Relaxed structures from a DFT study of N2H4 adsorbed on Ru(0001) precovered with 5.9 NH per nm²

They can include metastable forms and reference structures, such as a clean host or a free molecule. Learned potentials proposed many of the starting structures, and made any amorphous part.

A slab (H10N8Ru64), relaxed in rev-vdW-DF2 with the first 32 atoms held:
82
Lattice="10.8425 0 0 -5.4212 9.3898 0 0 0 22.5" pbc="T T F"
Ru 0 1.565 6
Ru 2.711 1.565 6
Ru 5.421 1.565 6
Ru 8.132 1.565 6
Ru -1.355 3.912 6
Ru 1.355 3.912 6
Ru 4.066 3.912 6
Ru 6.777 3.912 6
Ru -2.711 6.26 6
Ru 0 6.26 6
Ru 2.711 6.26 6
Ru 5.421 6.26 6
Ru -4.066 8.607 6
Ru -1.355 8.607 6
Ru 1.355 8.607 6
Ru 4.066 8.607 6
Ru 1.355 0.783 8.138
Ru 4.066 0.783 8.138
Ru 6.777 0.783 8.138
Ru 9.487 0.783 8.138
Ru 0 3.13 8.138
Ru 2.711 3.13 8.138
Ru 5.421 3.13 8.138
Ru 8.132 3.13 8.138
Ru -1.355 5.477 8.138
Ru 1.355 5.477 8.138
Ru 4.066 5.477 8.138
Ru 6.777 5.477 8.138
Ru -2.711 7.825 8.138
Ru 0 7.825 8.138
Ru 2.711 7.825 8.138
Ru 5.421 7.825 8.138
Ru 1.361 3.891 10.239
Ru 6.786 3.908 10.246
Ru -1.366 8.604 10.236
Ru 4.086 8.613 10.241
Ru -0.017 1.58 10.276
Ru 2.732 1.576 10.286
Ru 5.405 1.562 10.281
Ru 8.151 1.568 10.284
Ru -1.345 3.892 10.275
Ru 4.055 3.892 10.275
Ru -2.731 6.266 10.278
Ru 0.017 6.263 10.287
Ru 2.7 6.263 10.282
Ru 5.437 6.267 10.252
Ru -4.07 8.578 10.287
Ru 1.346 8.595 10.286
Ru 1.346 0.772 12.301
Ru -1.401 5.458 12.305
Ru 4.095 5.465 12.348
Ru 4.044 0.847 12.398
Ru 6.779 0.808 12.356
Ru 9.496 0.857 12.382
Ru -0.065 3.095 12.402
Ru 2.795 3.095 12.41
Ru 5.357 3.084 12.387
Ru 8.22 3.087 12.393
Ru 1.366 5.543 12.441
Ru -2.726 7.812 12.376
Ru 2.636 7.796 12.438
Ru 6.806 5.511 12.482
Ru 0.033 7.77 12.467
Ru 5.465 7.815 12.475
N 6.811 3.812 13.612
N 1.361 3.865 13.588
N -1.405 8.641 13.636
N 4.045 8.688 13.605
N 5.383 6.224 13.699
N 1.359 7.035 13.811
N 6.63 0.803 14.577
H 1.374 3.851 14.613
H 6.817 3.89 14.635
H 3.991 8.718 14.629
H 5.866 1.48 14.716
H 5.375 6.223 14.725
H -1.487 8.61 14.658
H 8.411 1.662 14.837
H 1.392 6.968 14.836
H 0.858 9.257 14.804
N 7.784 1.074 15.413
H 7.486 1.627 16.223

A slab (H10N8Ru64), relaxed in rev-vdW-DF2 with the first 32 atoms held:
82
Lattice="10.8425 0 0 -5.4212 9.3898 0 0 0 22.5" pbc="T T F"
Ru 0 1.565 6
Ru 2.711 1.565 6
Ru 5.421 1.565 6
Ru 8.132 1.565 6
Ru -1.355 3.912 6
Ru 1.355 3.912 6
Ru 4.066 3.912 6
Ru 6.777 3.912 6
Ru -2.711 6.26 6
Ru 0 6.26 6
Ru 2.711 6.26 6
Ru 5.421 6.26 6
Ru -4.066 8.607 6
Ru -1.355 8.607 6
Ru 1.355 8.607 6
Ru 4.066 8.607 6
Ru 1.355 0.783 8.138
Ru 4.066 0.783 8.138
Ru 6.777 0.783 8.138
Ru 9.487 0.783 8.138
Ru 0 3.13 8.138
Ru 2.711 3.13 8.138
Ru 5.421 3.13 8.138
Ru 8.132 3.13 8.138
Ru -1.355 5.477 8.138
Ru 1.355 5.477 8.138
Ru 4.066 5.477 8.138
Ru 6.777 5.477 8.138
Ru -2.711 7.825 8.138
Ru 0 7.825 8.138
Ru 2.711 7.825 8.138
Ru 5.421 7.825 8.138
Ru -0.014 1.571 10.267
Ru 2.73 1.573 10.258
Ru 5.393 1.556 10.291
Ru 8.152 1.568 10.283
Ru -1.361 3.899 10.267
Ru 1.371 3.908 10.258
Ru 4.05 3.891 10.285
Ru 6.782 3.908 10.252
Ru -2.738 6.252 10.281
Ru 0.024 6.262 10.282
Ru 2.696 6.264 10.27
Ru 5.439 6.266 10.255
Ru -4.081 8.589 10.283
Ru -1.346 8.604 10.253
Ru 1.349 8.594 10.273
Ru 4.08 8.604 10.253
Ru -1.37 5.475 12.298
Ru 1.342 0.777 12.351
Ru 6.776 0.779 12.352
Ru 9.507 0.864 12.386
Ru -0.087 3.112 12.394
Ru 5.41 3.107 12.364
Ru 8.193 3.095 12.393
Ru 4.055 5.468 12.354
Ru 1.364 5.565 12.399
Ru -2.728 7.787 12.36
Ru 0.055 7.766 12.388
Ru 2.633 7.797 12.387
Ru 4.067 0.801 12.487
Ru 2.745 3.147 12.496
Ru 6.796 5.496 12.487
Ru 5.461 7.839 12.488
N 6.812 3.821 13.645
N 1.264 3.99 13.61
N -1.325 8.5 13.633
N 3.989 8.677 13.596
N 2.644 1.539 13.691
N 5.367 6.233 13.683
N 6.659 0.77 14.583
H 1.247 3.992 14.635
H 3.929 8.725 14.62
H 5.867 1.412 14.727
H 2.586 1.519 14.715
H 6.828 3.898 14.668
H 5.333 6.227 14.709
H -1.422 8.451 14.653
H 8.397 1.717 14.828
H 0.937 9.205 14.808
N 7.809 1.092 15.404
H 7.496 1.615 16.228

A slab (H10N8Ru64), relaxed in rev-vdW-DF2 with the first 32 atoms held:
82
Lattice="10.8425 0 0 -5.4212 9.3898 0 0 0 22.5" pbc="T T F"
Ru 0 1.565 6
Ru 2.711 1.565 6
Ru 5.421 1.565 6
Ru 8.132 1.565 6
Ru -1.355 3.912 6
Ru 1.355 3.912 6
Ru 4.066 3.912 6
Ru 6.777 3.912 6
Ru -2.711 6.26 6
Ru 0 6.26 6
Ru 2.711 6.26 6
Ru 5.421 6.26 6
Ru -4.066 8.607 6
Ru -1.355 8.607 6
Ru 1.355 8.607 6
Ru 4.066 8.607 6
Ru 1.355 0.783 8.138
Ru 4.066 0.783 8.138
Ru 6.777 0.783 8.138
Ru 9.487 0.783 8.138
Ru 0 3.13 8.138
Ru 2.711 3.13 8.138
Ru 5.421 3.13 8.138
Ru 8.132 3.13 8.138
Ru -1.355 5.477 8.138
Ru 1.355 5.477 8.138
Ru 4.066 5.477 8.138
Ru 6.777 5.477 8.138
Ru -2.711 7.825 8.138
Ru 0 7.825 8.138
Ru 2.711 7.825 8.138
Ru 5.421 7.825 8.138
Ru -1.328 3.928 10.242
Ru 4.053 3.915 10.245
Ru -4.056 8.608 10.24
Ru -1.369 8.594 10.241
Ru 0.018 1.572 10.266
Ru 2.695 1.565 10.293
Ru 5.435 1.57 10.264
Ru 8.138 1.568 10.255
Ru 1.349 3.902 10.305
Ru 6.765 3.902 10.283
Ru -2.685 6.247 10.268
Ru 5.392 6.245 10.279
Ru -0.009 6.254 10.27
Ru 2.727 6.262 10.251
Ru 1.372 8.594 10.267
Ru 4.057 8.6 10.263
Ru 4.073 0.739 12.323
Ru 6.835 0.839 12.349
Ru 6.76 5.507 12.305
Ru -2.701 7.768 12.344
Ru -0.046 7.849 12.336
Ru 5.426 7.798 12.349
Ru 9.463 0.734 12.385
Ru 2.703 3.107 12.385
Ru 8.059 3.119 12.445
Ru -1.354 5.536 12.39
Ru 1.328 5.499 12.375
Ru 2.734 7.895 12.399
Ru 1.382 0.792 12.496
Ru 0.025 3.15 12.486
Ru 5.47 3.084 12.464
Ru 4.082 5.512 12.487
N -1.402 3.999 13.641
N -0.051 1.532 13.675
N 4.059 3.862 13.662
N 2.639 6.343 13.658
N -4.016 8.502 13.667
N 6.786 2.282 13.789
N 4.295 0.217 14.437
N -0.23 8.445 14.455
H -0.082 1.509 14.701
H 4.046 3.898 14.688
H -1.411 3.98 14.666
H 2.663 6.317 14.683
H -4.198 8.425 14.675
H 0.721 8.772 14.681
H -2.071 9.286 14.691
H 6.845 2.372 14.811
H 4.622 0.945 15.086
H -0.554 7.736 15.127

A slab (H10N8Ru64), relaxed in rev-vdW-DF2 with the first 32 atoms held:
82
Lattice="10.8425 0 0 -5.4212 9.3898 0 0 0 22.5" pbc="T T F"
Ru 0 1.565 6
Ru 2.711 1.565 6
Ru 5.421 1.565 6
Ru 8.132 1.565 6
Ru -1.355 3.912 6
Ru 1.355 3.912 6
Ru 4.066 3.912 6
Ru 6.777 3.912 6
Ru -2.711 6.26 6
Ru 0 6.26 6
Ru 2.711 6.26 6
Ru 5.421 6.26 6
Ru -4.066 8.607 6
Ru -1.355 8.607 6
Ru 1.355 8.607 6
Ru 4.066 8.607 6
Ru 1.355 0.783 8.138
Ru 4.066 0.783 8.138
Ru 6.777 0.783 8.138
Ru 9.487 0.783 8.138
Ru 0 3.13 8.138
Ru 2.711 3.13 8.138
Ru 5.421 3.13 8.138
Ru 8.132 3.13 8.138
Ru -1.355 5.477 8.138
Ru 1.355 5.477 8.138
Ru 4.066 5.477 8.138
Ru 6.777 5.477 8.138
Ru -2.711 7.825 8.138
Ru 0 7.825 8.138
Ru 2.711 7.825 8.138
Ru 5.421 7.825 8.138
Ru 1.366 3.891 10.241
Ru 5.425 6.264 10.245
Ru -1.358 8.609 10.239
Ru 4.087 8.615 10.232
Ru -0.011 1.571 10.27
Ru 2.729 1.572 10.262
Ru 5.398 1.55 10.287
Ru 8.149 1.558 10.271
Ru -1.35 3.902 10.258
Ru 4.047 3.899 10.28
Ru 6.779 3.911 10.266
Ru -2.72 6.261 10.255
Ru 0.012 6.258 10.289
Ru 2.712 6.264 10.28
Ru -4.079 8.587 10.291
Ru 1.35 8.609 10.282
Ru 5.428 3.123 12.314
Ru 8.142 3.136 12.318
Ru -1.438 5.433 12.311
Ru 1.332 0.773 12.361
Ru 9.505 0.84 12.374
Ru 6.779 0.857 12.376
Ru -0.09 3.114 12.399
Ru 4.094 5.434 12.37
Ru 6.838 5.452 12.401
Ru 1.369 5.552 12.446
Ru -2.71 7.795 12.356
Ru 2.653 7.811 12.445
Ru 4.078 0.79 12.478
Ru 2.723 3.173 12.484
Ru 0.044 7.778 12.462
Ru 5.458 7.825 12.475
N 1.254 3.952 13.635
N 4.054 8.686 13.63
N 2.659 1.557 13.66
N 5.457 6.161 13.652
N -1.37 8.533 13.658
N 1.371 7.051 13.799
N 6.679 0.895 14.593
H 2.601 1.543 14.685
H 5.899 1.551 14.734
H 8.487 1.725 14.748
H 1.237 3.942 14.661
H 5.464 6.144 14.677
H -1.441 8.498 14.682
H 4.01 8.719 14.655
H 1.38 6.983 14.824
H 0.943 9.349 14.87
N 7.84 1.242 15.395
H 7.551 1.933 16.096

A slab (H10N8Ru64), relaxed in rev-vdW-DF2 with the first 32 atoms held:
82
Lattice="10.8425 0 0 -5.4212 9.3898 0 0 0 22.5" pbc="T T F"
Ru 0 1.565 6
Ru 2.711 1.565 6
Ru 5.421 1.565 6
Ru 8.132 1.565 6
Ru -1.355 3.912 6
Ru 1.355 3.912 6
Ru 4.066 3.912 6
Ru 6.777 3.912 6
Ru -2.711 6.26 6
Ru 0 6.26 6
Ru 2.711 6.26 6
Ru 5.421 6.26 6
Ru -4.066 8.607 6
Ru -1.355 8.607 6
Ru 1.355 8.607 6
Ru 4.066 8.607 6
Ru 1.355 0.783 8.138
Ru 4.066 0.783 8.138
Ru 6.777 0.783 8.138
Ru 9.487 0.783 8.138
Ru 0 3.13 8.138
Ru 2.711 3.13 8.138
Ru 5.421 3.13 8.138
Ru 8.132 3.13 8.138
Ru -1.355 5.477 8.138
Ru 1.355 5.477 8.138
Ru 4.066 5.477 8.138
Ru 6.777 5.477 8.138
Ru -2.711 7.825 8.138
Ru 0 7.825 8.138
Ru 2.711 7.825 8.138
Ru 5.421 7.825 8.138
Ru 5.438 1.56 10.243
Ru -1.345 3.914 10.245
Ru 1.337 3.901 10.238
Ru 5.419 6.261 10.233
Ru 0.025 1.56 10.266
Ru 2.704 1.555 10.267
Ru 8.111 1.559 10.283
Ru 4.078 3.91 10.261
Ru 6.778 3.921 10.279
Ru -2.697 6.263 10.27
Ru -0.016 6.254 10.292
Ru 2.727 6.262 10.254
Ru -4.055 8.611 10.264
Ru -1.357 8.605 10.3
Ru 1.359 8.607 10.252
Ru 4.068 8.595 10.275
Ru 9.485 0.767 12.299
Ru 2.67 3.158 12.332
Ru 1.397 5.446 12.322
Ru 4.097 5.5 12.331
Ru 1.366 0.847 12.39
Ru 4.057 0.807 12.369
Ru 0.018 3.072 12.351
Ru 5.44 3.126 12.365
Ru 8.128 3.112 12.359
Ru 0 7.803 12.382
Ru 2.714 7.814 12.365
Ru 6.796 0.813 12.498
Ru -1.327 5.482 12.481
Ru 6.751 5.453 12.49
Ru 5.364 7.846 12.482
Ru -2.661 7.857 12.492
N 5.359 1.626 13.689
N -1.304 3.805 13.66
N 5.325 6.227 13.714
N -2.674 6.263 13.702
N 1.386 8.536 13.669
N -4.083 8.728 13.66
N 1.592 4.902 14.439
N 2.48 3.732 14.45
H 5.388 1.585 14.713
H -1.495 3.744 14.668
H 3.426 4.05 14.703
H 0.645 4.581 14.684
H -2.701 6.262 14.73
H 5.389 6.268 14.739
H 1.372 8.586 14.693
H -4.078 8.711 14.685
H 2.138 3.016 15.105
H 1.919 5.619 15.099

A slab (H10N8Ru64), relaxed in rev-vdW-DF2 with the first 32 atoms held:
82
Lattice="10.8425 0 0 -5.4212 9.3898 0 0 0 22.5" pbc="T T F"
Ru 0 1.565 6
Ru 2.711 1.565 6
Ru 5.421 1.565 6
Ru 8.132 1.565 6
Ru -1.355 3.912 6
Ru 1.355 3.912 6
Ru 4.066 3.912 6
Ru 6.777 3.912 6
Ru -2.711 6.26 6
Ru 0 6.26 6
Ru 2.711 6.26 6
Ru 5.421 6.26 6
Ru -4.066 8.607 6
Ru -1.355 8.607 6
Ru 1.355 8.607 6
Ru 4.066 8.607 6
Ru 1.355 0.783 8.138
Ru 4.066 0.783 8.138
Ru 6.777 0.783 8.138
Ru 9.487 0.783 8.138
Ru 0 3.13 8.138
Ru 2.711 3.13 8.138
Ru 5.421 3.13 8.138
Ru 8.132 3.13 8.138
Ru -1.355 5.477 8.138
Ru 1.355 5.477 8.138
Ru 4.066 5.477 8.138
Ru 6.777 5.477 8.138
Ru -2.711 7.825 8.138
Ru 0 7.825 8.138
Ru 2.711 7.825 8.138
Ru 5.421 7.825 8.138
Ru 5.412 1.554 10.244
Ru -1.326 3.899 10.249
Ru 1.357 3.896 10.226
Ru 4.058 3.908 10.244
Ru 5.423 6.267 10.236
Ru -1.366 8.612 10.236
Ru 4.084 8.625 10.241
Ru 8.15 1.546 10.274
Ru -0.018 1.568 10.272
Ru 2.736 1.565 10.292
Ru 6.777 3.913 10.266
Ru -2.714 6.273 10.256
Ru 0.013 6.253 10.292
Ru 2.706 6.256 10.291
Ru -4.074 8.582 10.286
Ru 1.345 8.615 10.297
Ru 1.361 0.766 12.305
Ru 8.177 3.149 12.337
Ru -1.418 5.432 12.332
Ru 6.753 5.506 12.342
Ru 6.782 0.839 12.381
Ru 9.473 0.844 12.397
Ru -0.01 3.082 12.366
Ru 2.731 3.15 12.368
Ru 5.391 3.121 12.35
Ru 4.115 5.436 12.358
Ru -2.711 7.817 12.364
Ru 4.046 0.81 12.485
Ru 1.372 5.523 12.481
Ru 0.039 7.776 12.484
Ru 2.633 7.814 12.456
Ru 5.451 7.814 12.479
N 1.345 3.846 13.649
N 4.045 8.684 13.638
N 5.47 1.635 13.688
N 5.434 6.179 13.697
N -1.418 8.561 13.676
N 1.357 7.036 13.814
N 8.536 3.62 14.463
N -1.778 4.99 14.46
H 5.442 1.612 14.713
H -1.525 2.978 14.671
H 1.45 3.801 14.668
H -2.553 5.629 14.688
H 5.372 6.19 14.721
H -1.392 8.607 14.701
H 4.029 8.668 14.663
H 1.385 7.062 14.84
H 7.775 3.515 15.149
H -1.007 5.089 15.135
